Relaxed structures: amorphous Ta67Zr26Al7 oxide

A learned potential made each cell by melting and quenching, and DFT then relaxed it at 0 K.

A cell of the glass, with its volume free (Al2O69Ta20Zr8), relaxed in r2SCAN+rVV10:
99
Lattice="10.8801 0 0 0 10.8801 0 0 0 10.8801" pbc="T T T"
O 9.058 1.942 0.052
Ta 2.509 10.129 0.119
O 3.018 0.972 0.263
O 2.131 4.718 0.322
O 4.802 4.806 0.299
O 0.712 2.318 0.474
Ta 6.128 9.344 0.485
O 4.055 9.129 0.566
O 7.281 0.097 0.936
O 10.218 9.207 1.089
O 0.953 7.01 1.191
O 5.766 7.537 1.331
Ta 10.025 2.894 1.413
O 10.745 4.674 1.4
O 8.294 3.79 1.456
Zr 8.1 7.252 1.602
Ta 5.083 5.785 1.834
O 1.979 9.428 1.844
O 3.377 6.575 2.2
O 7.001 5.691 2.324
O 5.296 10.111 2.313
Zr 1.656 5.387 2.353
Ta 0.202 8.304 2.485
O 7.492 8.974 2.454
Zr 3.907 8.677 2.666
Ta 7.012 3.648 2.799
O 6.753 1.782 2.879
O 5.148 4.203 2.932
O 9.565 7.279 2.905
Ta 7.063 10.753 3.069
O 9.977 2.359 3.209
O 2.156 3.732 3.292
O 8.921 0.057 3.581
O 1.084 6.713 3.81
O 5.077 7.362 3.884
O 0.427 9.319 4.108
O 0.915 0.886 4.173
O 3.164 9.491 4.343
O 7.848 3.985 4.37
Ta 9.83 1.145 4.808
O 6.36 10.626 4.805
Zr 1.855 2.625 4.854
Ta 1.734 10.233 5.27
O 2.945 1.014 5.521
Al 0.611 6.921 5.491
Ta 5.323 6.837 5.632
O 0.04 2.944 5.688
O 8.317 1.857 5.779
O 6.012 5.08 5.832
O 3.513 5.987 5.827
O 9.862 7.457 5.817
O 7.127 7.551 5.888
O 8.629 10.272 6.094
O 5.889 2.158 6.152
Ta 7.156 3.6 6.197
O 1.517 8.294 6.239
O 10.876 0.43 6.352
O 0.846 5.429 6.494
Ta 6.89 0.42 6.584
O 2.815 3.336 6.59
O 8.903 4.428 6.748
Ta 8.585 8.43 6.71
O 4.701 8.088 6.948
O 2.026 10.419 7.29
O 4.966 0.141 7.402
Ta 10.566 3.994 7.397
Ta 2.842 5.21 7.4
Zr 3.463 1.491 7.495
O 6.917 9.514 7.589
O 10.55 9.288 7.9
O 6.794 3.765 8.048
O 7.449 1.208 8.241
O 10.25 2.264 8.178
O 2.444 6.886 8.233
Ta 1.611 8.602 8.185
Ta 0.069 0.466 8.289
O 4.434 5.112 8.365
Ta 5.163 9.226 8.399
O 8.657 7.56 8.456
O 1.741 1.532 8.702
O 1.417 4.298 8.763
O 9.896 5.01 9.045
O 4.079 2.696 9.107
O 3.208 9.359 9.159
Al 8.52 6.077 9.421
O 9.336 10.833 9.397
Ta 5.714 4.144 9.526
O 0.523 7.616 9.537
O 5.64 8.105 9.739
O 0.93 10.12 9.811
O 6.997 5.488 9.945
O 5.888 10.596 9.871
Zr 9.75 8.87 9.989
Ta 7.568 1.106 10.15
Zr 2.315 2.862 10.278
Zr 0.489 5.745 10.404
O 6.444 2.583 10.456
O 7.837 8.608 10.815
O 9.391 6.667 10.877

A cell of the glass, with its volume free (Al2O69Ta20Zr8), relaxed in r2SCAN+rVV10:
99
Lattice="10.8607 0 0 0 10.8607 0 0 0 10.8607" pbc="T T T"
O 7.642 2.051 0.015
O 5.963 0.265 0.056
O 8.534 5.824 0.119
O 10.221 7.727 0.089
O 1.921 3.105 0.233
Zr 1.198 1.147 0.309
Al 0.864 8.652 0.265
Zr 8.139 0.031 0.406
O 10.116 3.711 0.651
O 4.673 2.211 0.818
Zr 8.153 3.888 0.787
O 0.955 5.582 0.796
O 10.315 0.341 0.989
Ta 8.55 7.547 1.099
O 4.37 9.111 1.051
O 2.689 0.313 1.39
O 4.165 6.457 1.515
Ta 4.667 0.05 1.557
O 6 4.477 1.704
Ta 1.066 4.067 1.902
O 6.778 7.321 1.858
O 8.797 9.314 1.928
O 0.824 8.977 1.996
O 1.044 2.096 2.347
O 8.426 0.92 2.351
O 2.882 4.077 2.429
Ta 4.702 3.219 2.623
O 9.275 6.813 2.694
O 8.382 3.974 2.803
Ta 5.668 6.109 2.754
Ta 10.102 10.506 2.764
O 6.043 10.618 2.812
O 3.963 1.507 3.037
Al 2.267 0.95 3.139
O 6.332 2.379 3.192
O 0.011 4.721 3.357
O 3.328 9.886 3.491
O 0.899 10.802 3.618
Ta 9.091 5.282 3.84
O 2.091 6.98 3.913
Ta 1.608 8.773 3.866
Ta 7.257 0.929 3.971
O 4.762 4.538 4.002
O 7.129 5.973 4.158
O 4.737 7.012 4.162
O 10.462 8.826 4.329
O 9.255 0.212 4.411
O 2.474 1.16 5.015
Zr 3.236 5.659 5.033
O 1.995 3.942 5.097
O 5.35 0.762 5.249
Ta 3.956 10.234 5.371
O 7.351 10.267 5.422
O 7.598 2.074 5.519
O 2.217 9.261 5.584
Ta 9.078 9.395 5.604
O 9.263 4.779 5.663
Zr 6.191 7.102 5.742
O 8.202 7.778 5.818
O 5.113 8.86 5.79
Ta 1.526 2.426 6.013
O 4.82 5.785 6.536
O 10.534 2.412 6.627
O 2.122 6.222 6.608
Zr 6.595 0.855 6.901
Ta 8.687 3.696 7.134
O 9.777 10.112 7.143
O 3.86 10.789 7.247
O 2.628 2.792 7.427
O 7.006 4.43 7.373
O 1.159 0.442 7.453
O 6.539 7.231 7.846
O 8.406 1.842 7.876
O 2.226 8.639 8.075
O 6.924 10.07 8.071
Ta 10.126 0.93 8.191
Ta 1.966 6.792 8.337
O 5.633 1.715 8.425
Ta 2.465 10.471 8.483
O 9.512 4.399 8.606
Zr 5.605 5.436 8.635
O 0.122 6.87 8.65
O 1.531 4.82 9.1
O 3.745 6.346 9.102
Ta 6.365 8.658 9.114
Ta 2.519 3.222 9.303
O 0.356 1.962 9.36
O 4.311 3.753 9.432
O 4.565 9.032 9.392
O 9.224 0.094 9.605
O 2.872 1.203 9.618
O 6.661 4.084 9.994
Ta 5.817 2.348 10.136
Zr 10.502 5.586 10.121
O 1.251 10.097 10.119
O 5.848 6.878 10.195
O 2.18 7.63 10.539
O 7.617 8.872 10.592
Ta 4.065 7.528 10.847

A cell of the glass, with its volume free (Al2O69Ta20Zr8), relaxed in r2SCAN+rVV10:
99
Lattice="11.0332 0 0 0 11.0332 0 0 0 11.0332" pbc="T T T"
Ta 8.473 0.15 0.063
Ta 1.385 3.674 0.239
O 2.151 0.486 0.259
O 9.28 9.351 0.327
Al 3.827 6.165 0.529
Ta 5.928 2.49 0.831
Zr 5.334 9.797 0.907
O 4.805 0.981 0.99
O 8.284 6.775 0.977
O 3.674 7.838 1.065
O 2.789 2.852 1.252
O 9.448 1.005 1.358
O 0.058 3.099 1.37
O 7.18 10.734 1.393
Zr 9.985 7.74 1.583
Al 2.971 1.011 1.753
O 0.918 8.899 1.852
O 7.615 2.864 2.047
O 3.682 5.348 2.091
O 3.578 10.277 2.232
O 5.3 3.314 2.504
O 6.017 8.582 2.459
Ta 2.654 8.652 2.48
O 1.22 0.84 2.605
O 11.002 6.232 2.61
Zr 8.058 1.065 2.951
O 9.591 9.079 3.003
Ta 3.538 3.81 3.119
O 6.4 5.796 3.165
Ta 0.227 2.376 3.273
O 1.559 3.78 3.349
O 3.595 1.625 3.419
Zr 0.079 10.231 3.494
O 6.236 0.438 3.616
O 9.875 3.77 3.691
Zr 7.707 4.298 3.691
O 9.901 0.959 3.801
O 3.649 7.445 3.781
Ta 5.59 7.372 3.757
O 1.911 9.28 4.167
Ta 10.791 5.522 4.323
Ta 4.633 0.408 4.535
O 7.643 2.422 4.528
O 8.918 5.799 4.715
O 4.781 9.555 4.726
O 3.755 4.344 4.901
O 0.886 1.879 5.078
O 0.196 7.237 5.129
O 6.361 7.367 5.449
O 10.792 10.087 5.431
O 0.989 4.808 5.601
O 3.028 0.093 5.733
O 6.92 4.451 5.674
Zr 3.209 8.625 5.756
O 5.353 1.571 5.925
Ta 6.86 2.599 6.312
O 3.085 6.653 6.255
Ta 2.677 4.871 6.546
O 9.025 7.841 6.506
Ta 10.827 8.524 6.47
Ta 1.824 1.283 6.577
Zr 7.768 6.383 6.573
O 8.252 1.371 6.779
O 2.683 2.831 6.923
O 1.67 9.007 7.035
O 4.262 9.054 7.447
O 9.098 5.014 7.623
O 0.279 1.123 7.773
O 10.002 9.868 7.789
O 4.192 4.76 7.941
Ta 9.389 0.67 8.108
O 6.605 3.314 8.078
O 1.568 5.132 8.149
O 0.064 7.452 8.24
O 2.616 0.285 8.389
O 6.603 6.236 8.352
Ta 3.077 9.328 8.837
O 9.319 2.451 9.019
Ta 5.63 4.688 9.036
O 8.084 10.842 9.17
Ta 9.251 4.272 9.275
O 2.697 7.476 9.347
O 8.636 7.553 9.344
Ta 1.137 6.412 9.437
Zr 10.204 8.911 9.618
O 1.181 9.634 9.625
Ta 1.24 0.581 9.739
O 1.363 2.564 9.821
O 10.339 0.265 9.999
O 7.695 4.808 10.184
O 10.871 4.822 10.156
O 4.159 9.817 10.248
Ta 7.261 6.969 10.431
O 5.117 3.512 10.531
O 5.316 6.06 10.583
O 7.252 1.684 10.793
O 0.039 7.398 10.818
O 6.461 8.604 10.765
O 2.292 5.417 10.923

A cell of the glass, with its volume free (Al2O69Ta20Zr8), relaxed in r2SCAN+rVV10:
99
Lattice="10.9805 0 0 0 10.9805 0 0 0 10.9805" pbc="T T T"
O 0.954 8.24 0.013
O 1.833 5.477 0.074
O 5.089 0.808 0.16
O 6.233 6.497 0.24
O 0.778 2.641 0.29
O 8.084 4.451 0.479
O 9.137 7.047 0.501
O 3.487 7.27 0.928
O 3.041 2.389 1.019
O 10.083 9.505 1.107
O 2.888 10.423 1.105
Ta 7.836 6.065 1.336
Ta 0.896 9.998 1.251
Ta 5.33 8.012 1.436
O 6.942 2.11 1.45
Ta 3.871 0.88 1.674
Ta 2.218 6.099 2.024
O 7.018 9.066 2.034
O 0.467 0.704 2.199
Ta 1.317 2.77 2.2
O 10.814 3.991 2.202
O 0.548 6.715 2.396
O 2.392 4.314 2.615
O 8.501 0.357 2.694
O 6.396 6.642 2.656
O 5.315 0.593 2.935
O 4.443 8.826 2.91
O 1.43 9.114 2.904
O 8.407 5.229 3.045
Ta 6.939 1.513 3.254
O 2.859 1.584 3.354
O 3.141 6.706 3.526
Ta 7.918 9.437 3.598
O 8.806 7.652 3.652
Ta 10.138 0.857 3.751
O 0.449 2.409 3.931
O 9.902 9.838 3.858
O 6.122 2.972 4.044
Zr 10.905 8.006 3.952
Zr 10.115 4.327 4.106
O 8.85 2.356 4.185
Ta 3.29 8.423 4.441
Ta 7.326 6.258 4.465
O 6.719 8.275 4.711
O 7.157 10.972 4.731
O 10.836 6.065 4.804
O 5.776 5.274 4.919
O 3.207 10.31 4.955
Ta 3.286 1.166 5.214
O 1.61 7.973 5.288
O 8.435 4.825 5.45
O 10.276 0.66 5.583
O 3.538 3.315 5.629
Ta 5.466 3.567 5.822
O 4.422 7.923 5.825
O 4.974 1.331 6.026
O 10.794 3.522 6.024
O 10.329 8.355 6.12
Zr 9.155 2.313 6.403
O 7.077 2.43 6.394
O 1.827 5.41 6.416
O 7.46 6.765 6.439
O 2.011 1.399 6.53
Ta 0.574 6.792 6.694
Zr 1.719 3.499 6.838
Ta 6.118 8.259 6.755
Zr 6.707 0.412 6.941
O 7.636 9.476 6.908
Al 8.455 5.452 7.183
O 10.074 6.039 7.443
O 8.707 0.689 7.545
O 5.58 4.483 7.457
Zr 9.685 9.736 7.455
O 5.26 9.931 7.497
O 8.833 3.724 7.829
O 0.616 10.378 7.767
O 1.348 7.196 8.424
O 5.875 7.409 8.356
O 0.547 2.404 8.576
O 2.511 3.902 8.682
Ta 1.359 0.678 8.834
O 3.221 0.699 8.998
O 6.291 0.816 8.977
O 7.796 5.549 8.96
Zr 5.649 5.577 9.23
O 9.615 8.857 9.179
O 3.226 8.968 9.386
O 3.805 6.166 9.464
Zr 4.689 10.387 9.468
Ta 8.826 4.085 9.702
O 10.565 4.76 9.767
Ta 2.466 7.409 9.922
O 8.421 2.247 10.055
O 5.873 3.604 10.085
Ta 1.255 3.953 10.066
O 0.86 0.022 10.488
Ta 6.579 1.998 10.533
Al 10.098 8.329 10.758
O 5.365 9.142 10.969

A cell of the glass, with its volume free (Al2O67Ta20Zr7), relaxed in r2SCAN+rVV10:
96
Lattice="10.9325 0 0 0 10.9325 0 0 0 10.9325" pbc="T T T"
O 8.153 6.115 0.146
O 5.967 1.922 0.25
O 3.926 10.67 0.309
Ta 0.899 7.816 0.485
O 0.954 0.595 0.712
O 5.631 4.524 0.716
O 10.321 6.612 0.914
Ta 3.375 4.534 1.011
O 2.8 8.019 0.956
O 10.129 4.177 1.304
O 4.008 2.761 1.523
O 1.659 4.515 1.6
O 0.221 9.086 1.615
O 5.262 8.832 1.7
O 7.232 10.768 1.731
O 7.792 2.628 1.768
Al 8.603 6.777 1.813
O 8.607 8.509 2.014
Ta 5.95 3.011 2.184
O 4.009 5.887 2.153
O 6.822 6.809 2.253
Ta 0.652 10.849 2.407
Ta 6.972 9.12 2.594
Ta 0.095 5.244 2.757
O 1.228 6.82 2.773
Al 2.574 7.958 2.824
O 9.902 0.501 2.901
O 2.166 9.646 3.122
Zr 8.016 1.048 3.214
O 9.342 5.923 3.173
O 1.734 1.197 3.294
O 5.91 1.672 3.378
O 5.924 4.49 3.388
Ta 5.432 6.365 3.44
O 3.794 7.442 3.976
O 0.393 4.173 4.238
O 7.343 10.26 4.23
O 6.219 8.145 4.267
O 4.507 10.359 4.555
Zr 2.594 0.034 4.694
O 8.126 2.006 4.987
O 0.563 10.534 5.159
O 3.255 2.069 5.257
O 2.48 5.431 5.421
O 5.24 6.034 5.375
Ta 5.91 9.704 5.568
Zr 1.722 3.451 5.659
O 2.442 8.617 5.69
Ta 3.447 6.9 5.904
O 0.53 1.986 6.247
O 7.912 5.496 6.25
O 6.075 0.538 6.487
O 10.331 6.897 6.538
O 6.075 3.115 6.689
Ta 0.004 0.286 6.8
Ta 7.76 1.881 6.799
O 4.644 8.662 6.771
O 2.976 0.102 6.918
O 9.092 0.387 6.917
Zr 4.383 1.9 6.943
Ta 9.654 5.155 6.93
O 7.31 9.083 6.882
Zr 6.118 5.161 7.081
O 8.93 3.287 7.237
O 0.651 4.57 7.171
O 3.056 3.45 7.428
O 4.156 5.918 7.533
Ta 2.741 9.251 7.514
O 0.766 9.489 7.565
O 2.079 7.175 7.671
Zr 10.882 7.655 8.321
Zr 2.364 5.18 8.354
O 6.835 6.728 8.535
O 0.616 0.906 8.646
Ta 7.337 8.524 8.606
O 9.471 5.753 8.677
O 7.468 1.527 8.827
O 4.466 1.348 8.91
O 5.97 4.398 8.975
O 9.127 8.526 9.005
O 3.439 8.972 9.259
O 0.11 3.627 9.799
O 0.705 6.219 9.822
O 0.718 8.812 9.942
O 6.162 9.325 9.879
Ta 0.542 1.807 10.21
O 8.284 3.883 10.195
O 3.208 5.021 10.167
Ta 6.426 5.572 10.33
Ta 7.867 2.114 10.529
O 2.428 2.349 10.451
Ta 9.979 5.054 10.572
O 5.162 6.964 10.571
O 9.59 1.441 10.723
Ta 4.118 1.464 10.701
Ta 4.541 8.771 10.86

A cell of the glass, with its volume free (Al2O69Ta20Zr8), relaxed in r2SCAN+rVV10:
99
Lattice="11.1847 0 0 0 11.1847 0 0 0 11.1847" pbc="T T T"
Ta 3.145 1.28 0.007
O 8.236 2.27 0.395
O 6.973 11.168 0.433
O 4.245 5.869 0.628
O 5.869 3.054 0.843
Ta 2.516 6.527 0.768
O 1.574 9.962 0.807
O 9.623 8.899 0.963
O 1.508 1.51 1.166
Zr 10.43 2.532 1.155
Al 5.189 4.664 1.425
O 3.972 0.563 1.523
O 10.399 0.494 1.554
O 8.992 4.289 1.561
O 1.11 5.837 1.816
Zr 3.936 9.758 1.952
O 2.681 7.965 2.055
Ta 0.903 11.078 2.12
Ta 7.478 3.151 2.215
O 6.719 4.997 2.219
O 5.93 9.729 2.241
Al 7.192 10.957 2.178
O 0.265 3.524 2.451
O 6.724 1.354 2.824
O 4.045 4.416 2.769
O 9.15 2.247 2.918
Zr 9.535 8.552 2.912
O 7.73 7.576 3.048
O 9.918 6.481 3.114
O 2.443 10.487 3.23
O 8.235 10.068 3.284
Ta 0.271 5.242 3.438
O 0.088 9.653 3.373
O 4.303 8.684 3.759
Zr 8.039 5.738 3.947
Zr 6.319 8.735 4.024
O 7.165 3.557 4.137
Zr 2.267 8.444 4.145
O 1.119 6.81 4.218
O 9.873 4.355 4.389
O 11.041 0.894 4.482
Ta 3.509 3.984 4.465
O 1.652 4.195 4.537
O 6.165 6.614 4.62
O 4.335 2.349 4.746
Ta 9.833 2.403 4.786
Zr 6.289 1.694 4.884
O 6.101 10.758 4.87
O 9.938 8.753 5.387
Ta 11.036 10.315 5.424
O 8.343 1.61 5.508
O 1.559 9.753 5.64
O 8.693 6.457 5.699
O 4.27 5.081 5.759
O 3.265 7.508 5.75
O 5.89 8.596 6.142
Ta 5.229 6.711 6.336
O 10.471 2.977 6.535
O 5.842 1.146 6.798
Ta 6.161 10.486 6.844
Ta 9.964 7.188 6.89
O 0.629 7.654 6.975
O 7.978 10.34 7.036
O 10.539 10.993 7.121
O 6.545 5.739 7.291
Ta 2.492 7.514 7.478
O 10.472 5.485 7.661
O 2.185 5.742 8.033
O 4.365 7.207 7.98
Ta 9.037 0.225 8.307
Ta 10.376 3.684 8.301
O 9.165 8.043 8.305
O 2.492 9.246 8.286
O 5.304 9.878 8.46
O 9.376 1.998 8.623
O 1.094 3.311 8.588
O 8.483 4.469 8.861
O 4.491 4.563 8.885
Ta 6.391 4.72 8.903
O 6.496 2.847 9.09
O 7.199 0.373 9.203
Ta 2.558 4.326 9.257
O 0.102 8.906 9.807
O 9.534 10.559 9.828
O 2.232 0.212 9.946
Ta 1.808 9.477 10.025
Ta 5.94 10.049 10.224
O 4.947 0.823 10.334
Ta 9.352 8.603 10.301
O 7.386 8.815 10.297
O 10.401 3.672 10.47
O 2.422 7.749 10.518
Ta 6.674 1.734 10.586
O 3.251 3.031 10.628
O 1.794 5.242 10.62
O 6.799 5.42 10.568
O 9.662 6.752 10.63
Zr 8.867 5.017 10.828
O 4.396 9.443 11.095
